Relaxed crystal structures

NpTa2O6 (P4/mmm), relaxed in r2SCAN:
{"group": "P4/mmm", "cell": {"a": 3.95, "c": 7.939}, "sites": [["Np", "1a", 0, 0, 0], ["Ta", "2h", 0.5, 0.5, 0.2594], ["O", "1c", 0.5, 0.5, 0], ["O", "1d", 0.5, 0.5, 0.5], ["O", "4i", 0, 0.5, 0.2208]]}

Th2UO6 (P-3m1), relaxed in r2SCAN:
{"group": "P-3m1", "cell": {"a": 3.924, "c": 9.659}, "sites": [["U", "1a", 0, 0, 0], ["Th", "2d", "1/3", "2/3", 0.3308], ["O", "2c", 0, 0, 0.2461], ["O", "2d", "1/3", "2/3", 0.0793], ["O", "2d", "1/3", "2/3", 0.5841]]}

Th2PaO6 (P-3m1), relaxed in r2SCAN:
{"group": "P-3m1", "cell": {"a": 3.941, "c": 9.619}, "sites": [["Pa", "1a", 0, 0, 0], ["Th", "2d", "1/3", "2/3", 0.3308], ["O", "2c", 0, 0, 0.2457], ["O", "2d", "1/3", "2/3", 0.0796], ["O", "2d", "1/3", "2/3", 0.5844]]}

CeTh2O6 (P-3m1), relaxed in r2SCAN:
{"group": "P-3m1", "cell": {"a": 3.928, "c": 9.596}, "sites": [["Ce", "1a", 0, 0, 0], ["Th", "2d", "1/3", "2/3", 0.3297], ["O", "2c", 0, 0, 0.2446], ["O", "2d", "1/3", "2/3", 0.0793], ["O", "2d", "1/3", "2/3", 0.5849]]}

Th2PaO6 (Immm), relaxed in r2SCAN:
{"group": "Immm", "cell": {"a": 3.946, "b": 11.786, "c": 5.57}, "sites": [["Pa", "2a", 0, 0, 0], ["Th", "4g", 0, 0.3342, 0], ["O", "4j", 0.5, 0, 0.2449], ["O", "8l", 0, 0.1651, 0.2483]]}

Th2PaO6 (I4/mmm), relaxed in r2SCAN:
{"group": "I4/mmm", "cell": {"a": 3.931, "c": 16.719}, "sites": [["Pa", "2a", 0, 0, 0], ["Th", "4e", 0, 0, 0.3341], ["O", "4d", 0, 0.5, 0.25], ["O", "8g", 0, 0.5, 0.0818]]}

Th2PaO6 (P-3m1), relaxed in HSE06:
{"group": "P-3m1", "cell": {"a": 3.932, "c": 9.592}, "sites": [["Pa", "1a", 0, 0, 0], ["Th", "2d", "1/3", "2/3", 0.3313], ["O", "2c", 0, 0, 0.2468], ["O", "2d", "1/3", "2/3", 0.0806], ["O", "2d", "1/3", "2/3", 0.5844]]}
